Relaxed structures from a DFT study of these cases:
- atomic S on the Al-terminated θ-CuAl2(001) surface; 1.4 S atoms/nm²
- subsurface interstitial S under the Al-terminated θ-CuAl2(001) surface; 1.4 S atoms/nm²
- inward diffusion of S at the Al-terminated θ-CuAl2(001) surface; 1.4 S atoms/nm²
- outward diffusion of S at the Al-terminated θ-CuAl2(001) surface; 1.4 S atoms/nm²
- the transition state for diffusion of S into the Al-terminated θ-CuAl2(001) surface; 1.4 S atoms/nm²

They can include metastable forms, forms that only their symmetry keeps from distorting, and reference structures, such as a clean host or a free molecule. Many lattices were held, and may come from another functional. Learned potentials proposed many of the starting structures, and made any amorphous part.

A slab (48 Al, 20 Cu and 1 S atoms), relaxed in rev-vdW-DF2 with the first 24 atoms held:
69
Lattice="8.5418 0 0 0 8.5418 0 0 0 25.7" pbc="T T F"
Al 2.135 0.783 5.5
Al 5.054 2.135 5.5
Al 7.758 2.135 5.5
Al 2.135 3.488 5.5
Al 6.406 5.054 5.5
Al 0.783 6.406 5.5
Al 3.488 6.406 5.5
Al 6.406 7.758 5.5
Cu 0 0 6.717
Cu 4.271 0 6.717
Cu 0 4.271 6.717
Cu 4.271 4.271 6.717
Al 6.406 0.783 7.934
Al 0.783 2.135 7.934
Al 3.488 2.135 7.934
Al 6.406 3.488 7.934
Al 2.135 5.054 7.934
Al 5.054 6.406 7.934
Al 7.758 6.406 7.934
Al 2.135 7.758 7.934
Cu 0 0 9.15
Cu 4.271 0 9.15
Cu 0 4.271 9.15
Cu 4.271 4.271 9.15
Al 2.136 3.476 10.347
Al 2.136 0.76 10.371
Al 5.043 2.124 10.365
Al 7.771 2.124 10.366
Al 6.408 5.043 10.352
Al 0.777 6.408 10.366
Al 3.495 6.408 10.366
Al 6.407 7.762 10.362
Cu 0.006 4.263 11.552
Cu 4.269 4.262 11.552
Cu 0.003 8.534 11.572
Cu 4.271 8.534 11.572
Al 6.409 3.47 12.708
Al 5.054 6.404 12.745
Al 7.764 6.404 12.746
Al 6.408 0.74 12.764
Al 0.799 2.116 12.759
Al 3.477 2.116 12.759
Al 2.138 5.037 12.752
Al 2.137 7.765 12.782
Cu 0.004 4.254 13.954
Cu 4.273 4.255 13.954
Cu 0.011 8.527 14.017
Cu 4.265 8.526 14.017
Al 5.068 2.118 15.102
Al 7.744 2.119 15.101
Al 6.411 5.056 15.11
Al 0.793 6.374 15.134
Al 3.484 6.375 15.134
Al 2.139 3.468 15.187
Al 6.408 7.745 15.192
Al 2.14 0.77 15.269
Cu 0.002 4.242 16.405
Cu 4.277 4.244 16.403
Cu 0.03 8.483 16.532
Cu 4.245 8.483 16.535
Al 6.411 0.844 17.436
Al 6.41 3.516 17.443
Al 2.137 7.377 17.421
Al 0.602 2.111 17.468
Al 3.703 2.115 17.486
Al 5.091 6.334 17.45
Al 7.733 6.332 17.451
Al 2.141 4.718 17.665
S 2.144 2.696 19.091

A slab (48 Al, 20 Cu and 1 S atoms), relaxed in rev-vdW-DF2 with the first 24 atoms held:
69
Lattice="8.5418 0 0 0 8.5418 0 0 0 25.7" pbc="T T F"
Al 2.135 0.783 5.5
Al 5.054 2.135 5.5
Al 7.758 2.135 5.5
Al 2.135 3.488 5.5
Al 6.406 5.054 5.5
Al 0.783 6.406 5.5
Al 3.488 6.406 5.5
Al 6.406 7.758 5.5
Cu 0 0 6.717
Cu 4.271 0 6.717
Cu 0 4.271 6.717
Cu 4.271 4.271 6.717
Al 6.406 0.783 7.934
Al 0.783 2.135 7.934
Al 3.488 2.135 7.934
Al 6.406 3.488 7.934
Al 2.135 5.054 7.934
Al 5.054 6.406 7.934
Al 7.758 6.406 7.934
Al 2.135 7.758 7.934
Cu 0 0 9.15
Cu 4.271 0 9.15
Cu 0 4.271 9.15
Cu 4.271 4.271 9.15
Al 2.121 0.797 10.284
Al 2.12 3.473 10.283
Al 3.447 6.406 10.345
Al 5.062 2.135 10.368
Al 7.786 2.135 10.393
Al 6.41 5.041 10.354
Al 0.768 6.406 10.4
Al 6.41 7.77 10.353
Cu 4.278 0 11.56
Cu 8.525 0.003 11.598
Cu 4.277 4.269 11.56
Cu 8.525 4.266 11.598
Al 2.144 4.699 12.731
Al 4.99 6.405 12.74
Al 7.641 6.405 12.7
Al 2.144 8.11 12.73
Al 6.413 0.779 12.772
Al 0.777 2.134 12.842
Al 3.507 2.134 12.773
Al 6.413 3.488 12.77
Cu 4.286 0.006 14
Cu 4.286 4.26 14
Cu 8.513 0.063 14.116
Cu 8.513 4.203 14.117
S 1.441 6.404 14.254
Al 5.074 2.132 15.167
Al 6.413 5.032 15.171
Al 3.747 6.404 15.243
Al 6.414 7.774 15.171
Al 2.14 0.813 15.309
Al 2.139 3.449 15.309
Al 7.798 2.133 15.373
Cu 4.246 4.301 16.485
Cu 4.247 8.506 16.486
Al 0.981 6.403 16.638
Cu 8.494 0.017 16.753
Cu 8.493 4.247 16.754
Al 6.309 0.83 17.534
Al 3.637 2.132 17.514
Al 6.307 3.437 17.534
Al 6.868 6.404 17.512
Al 0.835 2.131 17.691
Al 2.218 4.459 18.007
Al 4.142 6.402 17.992
Al 2.22 8.346 18.007

A slab (48 Al, 20 Cu and 1 S atoms), relaxed in rev-vdW-DF2 with the first 24 atoms held:
69
Lattice="8.5418 0 0 0 8.5418 0 0 0 25.7" pbc="T T F"
Al 2.135 0.783 5.5
Al 5.054 2.135 5.5
Al 7.758 2.135 5.5
Al 2.135 3.488 5.5
Al 6.406 5.054 5.5
Al 0.783 6.406 5.5
Al 3.488 6.406 5.5
Al 6.406 7.758 5.5
Cu 0 0 6.717
Cu 4.271 0 6.717
Cu 0 4.271 6.717
Cu 4.271 4.271 6.717
Al 6.406 0.783 7.934
Al 0.783 2.135 7.934
Al 3.488 2.135 7.934
Al 6.406 3.488 7.934
Al 2.135 5.054 7.934
Al 5.054 6.406 7.934
Al 7.758 6.406 7.934
Al 2.135 7.758 7.934
Cu 0 0 9.15
Cu 4.271 0 9.15
Cu 0 4.271 9.15
Cu 4.271 4.271 9.15
Al 7.751 2.135 10.349
Al 2.136 0.776 10.366
Al 5.033 2.135 10.369
Al 2.136 3.495 10.366
Al 6.396 5.042 10.367
Al 0.774 6.406 10.352
Al 3.493 6.406 10.361
Al 6.396 7.769 10.366
Cu 4.263 0.002 11.57
Cu 8.534 0.002 11.554
Cu 4.263 4.269 11.571
Cu 8.534 4.269 11.554
Al 2.133 5.052 12.747
Al 7.742 6.406 12.712
Al 2.133 7.762 12.746
Al 6.389 0.798 12.756
Al 0.761 2.136 12.756
Al 3.491 2.135 12.781
Al 6.389 3.472 12.757
Al 5.013 6.406 12.76
Cu 4.255 0.01 14.014
Cu 8.524 0 13.957
Cu 4.256 4.26 14.014
Cu 8.524 4.272 13.957
Al 2.103 0.789 15.132
Al 2.103 3.482 15.131
Al 6.386 5.069 15.1
Al 0.788 6.407 15.118
Al 6.386 7.746 15.101
Al 7.745 2.135 15.193
Al 3.476 6.406 15.182
Al 5.048 2.135 15.265
Cu 8.516 4.275 16.41
Cu 8.518 8.537 16.41
Cu 4.215 0.033 16.528
Cu 4.214 4.237 16.529
Al 3.108 2.135 17.418
Al 5.087 6.406 17.44
Al 7.758 6.406 17.431
Al 6.385 0.582 17.479
Al 6.384 3.684 17.476
Al 2.068 5.084 17.451
Al 2.07 7.725 17.45
Al 0.451 2.136 17.672
S 6.965 2.135 19.09

A slab (48 Al, 20 Cu and 1 S atoms), relaxed in rev-vdW-DF2 with the first 24 atoms held:
69
Lattice="8.5418 0 0 0 8.5418 0 0 0 25.7" pbc="T T F"
Al 2.135 0.783 5.5
Al 5.054 2.135 5.5
Al 7.758 2.135 5.5
Al 2.135 3.488 5.5
Al 6.406 5.054 5.5
Al 0.783 6.406 5.5
Al 3.488 6.406 5.5
Al 6.406 7.758 5.5
Cu 0 0 6.717
Cu 4.271 0 6.717
Cu 0 4.271 6.717
Cu 4.271 4.271 6.717
Al 6.406 0.783 7.934
Al 0.783 2.135 7.934
Al 3.488 2.135 7.934
Al 6.406 3.488 7.934
Al 2.135 5.054 7.934
Al 5.054 6.406 7.934
Al 7.758 6.406 7.934
Al 2.135 7.758 7.934
Cu 0 0 9.15
Cu 4.271 0 9.15
Cu 0 4.271 9.15
Cu 4.271 4.271 9.15
Al 0.79 6.407 10.347
Al 2.146 0.773 10.364
Al 5.048 2.137 10.361
Al 7.769 2.138 10.351
Al 2.146 3.501 10.366
Al 6.405 5.048 10.364
Al 3.509 6.408 10.369
Al 6.405 7.768 10.366
Cu 4.278 -0.001 11.571
Cu 0.007 4.275 11.553
Cu 4.277 4.274 11.572
Cu 0.006 8.541 11.553
Al 6.407 0.782 12.748
Al 0.801 2.136 12.71
Al 6.407 3.492 12.745
Al 3.53 2.136 12.763
Al 2.153 5.073 12.758
Al 5.048 6.408 12.782
Al 7.776 6.408 12.755
Al 2.153 7.746 12.755
Cu 0.017 0.001 13.956
Cu 0.017 4.272 13.956
Cu 4.285 4.281 14.017
Cu 4.286 8.532 14.017
Al 2.157 0.792 15.101
Al 7.76 2.136 15.112
Al 2.155 3.469 15.097
Al 6.438 5.061 15.131
Al 6.439 7.757 15.131
Al 5.07 2.134 15.182
Al 0.802 6.407 15.189
Al 3.499 6.408 15.266
Cu 0.031 0.002 16.408
Cu 0.03 4.269 16.409
Cu 4.333 4.301 16.533
Cu 4.332 8.509 16.536
Al 0.786 2.134 17.422
Al 3.452 2.136 17.442
Al 6.48 3.449 17.446
Al 5.435 6.407 17.418
Al 6.48 0.81 17.454
Al 2.165 4.863 17.472
Al 2.162 7.967 17.487
Al 8.091 6.406 17.667
S 1.582 6.409 19.089

A slab (48 Al, 20 Cu and 1 S atoms), relaxed in rev-vdW-DF2 with the first 24 atoms held:
69
Lattice="8.5418 0 0 0 8.5418 0 0 0 25.7" pbc="T T F"
Al 2.135 0.783 5.5
Al 5.054 2.135 5.5
Al 7.758 2.135 5.5
Al 2.135 3.488 5.5
Al 6.406 5.054 5.5
Al 0.783 6.406 5.5
Al 3.488 6.406 5.5
Al 6.406 7.758 5.5
Cu 0 0 6.717
Cu 4.271 0 6.717
Cu 0 4.271 6.717
Cu 4.271 4.271 6.717
Al 6.406 0.783 7.934
Al 0.783 2.135 7.934
Al 3.488 2.135 7.934
Al 6.406 3.488 7.934
Al 2.135 5.054 7.934
Al 5.054 6.406 7.934
Al 7.758 6.406 7.934
Al 2.135 7.758 7.934
Cu 0 0 9.15
Cu 4.271 0 9.15
Cu 0 4.271 9.15
Cu 4.271 4.271 9.15
Al 2.126 0.764 10.354
Al 5.073 2.136 10.357
Al 7.785 2.127 10.364
Al 2.151 3.496 10.353
Al 6.415 5.073 10.354
Al 0.792 6.411 10.356
Al 3.494 6.418 10.361
Al 6.398 7.79 10.378
Cu 0.011 4.267 11.541
Cu 4.255 0.015 11.597
Cu 4.298 4.283 11.55
Cu 8.532 8.523 11.569
Al 0.814 2.093 12.727
Al 3.492 2.174 12.695
Al 6.417 3.486 12.746
Al 2.168 5.063 12.726
Al 5.017 6.407 12.749
Al 6.391 0.789 12.786
Al 7.729 6.401 12.767
Al 2.101 7.797 12.813
Cu 0.055 4.272 13.908
Cu 4.267 4.236 14.019
Cu 8.501 8.496 14.012
Cu 4.226 0.029 14.06
Al 7.808 2.058 15.115
Al 6.442 5.015 15.128
Al 3.527 6.387 15.069
Al 6.325 7.73 15.102
Al 5.095 2.197 15.16
Al 2.16 3.432 15.151
Al 0.807 6.426 15.17
S 2.82 1.18 15.726
Cu 0.03 4.115 16.306
Cu 8.287 8.419 16.55
Cu 4.203 4.411 16.616
Al 6.193 0.86 17.433
Al 6.41 3.725 17.57
Al 5.744 6.488 17.579
Al 1.859 0.196 17.731
Al 8.466 6.157 17.732
Al 2.933 6.329 17.722
Al 3.863 2.171 17.806
Al 8.534 2.096 17.853
Al 1.877 3.996 17.957
Cu 4.209 8.31 18.313

A slab (48 Al, 20 Cu and 1 S atoms), relaxed in rev-vdW-DF2 with the first 24 atoms held:
69
Lattice="8.5418 0 0 0 8.5418 0 0 0 25.7" pbc="T T F"
Al 2.135 0.783 5.5
Al 5.054 2.135 5.5
Al 7.758 2.135 5.5
Al 2.135 3.488 5.5
Al 6.406 5.054 5.5
Al 0.783 6.406 5.5
Al 3.488 6.406 5.5
Al 6.406 7.758 5.5
Cu 0 0 6.717
Cu 4.271 0 6.717
Cu 0 4.271 6.717
Cu 4.271 4.271 6.717
Al 6.406 0.783 7.934
Al 0.783 2.135 7.934
Al 3.488 2.135 7.934
Al 6.406 3.488 7.934
Al 2.135 5.054 7.934
Al 5.054 6.406 7.934
Al 7.758 6.406 7.934
Al 2.135 7.758 7.934
Cu 0 0 9.15
Cu 4.271 0 9.15
Cu 0 4.271 9.15
Cu 4.271 4.271 9.15
Al 2.136 0.789 10.348
Al 5.043 2.145 10.364
Al 7.769 2.144 10.366
Al 2.135 3.507 10.368
Al 6.408 5.049 10.361
Al 0.775 6.405 10.365
Al 3.494 6.405 10.364
Al 6.407 7.767 10.352
Cu 0.004 0.007 11.555
Cu 4.269 0.005 11.552
Cu 0.002 4.276 11.572
Cu 4.27 4.276 11.569
Al 6.407 0.799 12.712
Al 5.053 6.405 12.744
Al 7.764 6.407 12.749
Al 0.796 2.151 12.76
Al 3.47 2.15 12.754
Al 6.407 3.527 12.76
Al 2.134 5.046 12.781
Al 2.135 7.773 12.755
Cu 0 0.015 13.961
Cu 4.272 0.014 13.953
Cu 0.009 4.283 14.018
Cu 4.259 4.284 14.01
Al 5.061 2.155 15.097
Al 7.739 2.153 15.104
Al 0.788 6.434 15.137
Al 3.482 6.436 15.128
Al 6.408 7.752 15.117
Al 2.138 0.792 15.192
Al 6.404 5.064 15.185
Al 2.139 3.487 15.261
Cu 0.001 0.021 16.419
Cu 4.281 0.026 16.403
Cu 0.038 4.326 16.533
Cu 4.242 4.323 16.526
Al 6.411 0.788 17.426
Al 6.416 3.457 17.445
Al 2.143 5.428 17.419
Al 7.715 6.468 17.449
Al 0.626 2.157 17.459
Al 3.731 2.157 17.5
Al 5.073 6.475 17.452
Al 2.151 8.086 17.668
S 2.159 1.575 19.09

A slab (48 Al, 20 Cu and 1 S atoms), relaxed in rev-vdW-DF2 with the first 24 atoms held:
69
Lattice="8.5418 0 0 0 8.5418 0 0 0 25.7" pbc="T T F"
Al 2.135 0.783 5.5
Al 5.054 2.135 5.5
Al 7.758 2.135 5.5
Al 2.135 3.488 5.5
Al 6.406 5.054 5.5
Al 0.783 6.406 5.5
Al 3.488 6.406 5.5
Al 6.406 7.758 5.5
Cu 0 0 6.717
Cu 4.271 0 6.717
Cu 0 4.271 6.717
Cu 4.271 4.271 6.717
Al 6.406 0.783 7.934
Al 0.783 2.135 7.934
Al 3.488 2.135 7.934
Al 6.406 3.488 7.934
Al 2.135 5.054 7.934
Al 5.054 6.406 7.934
Al 7.758 6.406 7.934
Al 2.135 7.758 7.934
Cu 0 0 9.15
Cu 4.271 0 9.15
Cu 0 4.271 9.15
Cu 4.271 4.271 9.15
Al 5.062 2.129 10.266
Al 7.751 2.129 10.265
Al 2.135 0.776 10.381
Al 2.135 3.478 10.36
Al 6.406 5.051 10.377
Al 0.777 6.412 10.369
Al 3.494 6.412 10.369
Al 6.406 7.777 10.395
Cu 0.003 4.284 11.58
Cu 4.268 4.284 11.581
Cu 0.005 8.527 11.599
Cu 4.266 8.527 11.599
Al 0.251 2.13 12.736
Al 4.019 2.13 12.736
Al 2.135 5.105 12.73
Al 6.406 3.533 12.814
Al 5.049 6.418 12.763
Al 7.762 6.417 12.763
Al 2.135 7.729 12.791
Al 6.406 0.704 12.862
S 2.135 2.114 14.007
Cu 4.332 4.345 14.046
Cu 8.48 4.346 14.045
Cu 4.328 8.477 14.122
Cu 8.483 8.477 14.122
Al 5.083 2.128 15.337
Al 7.729 2.13 15.337
Al 6.406 5.057 15.292
Al 0.753 6.406 15.261
Al 3.515 6.405 15.262
Al 2.134 3.985 15.363
Al 6.405 7.778 15.385
Al 2.134 0.363 15.521
Cu 0.004 4.242 16.581
Cu 4.265 4.241 16.578
Cu 0.028 8.515 16.722
Cu 4.24 8.514 16.722
Al 6.405 0.866 17.629
Al 6.405 3.503 17.586
Al 5.096 6.353 17.576
Al 7.708 6.355 17.574
Al 0.729 2.13 17.68
Al 3.543 2.13 17.681
Al 2.133 7.204 17.661
Al 2.137 4.513 18.006
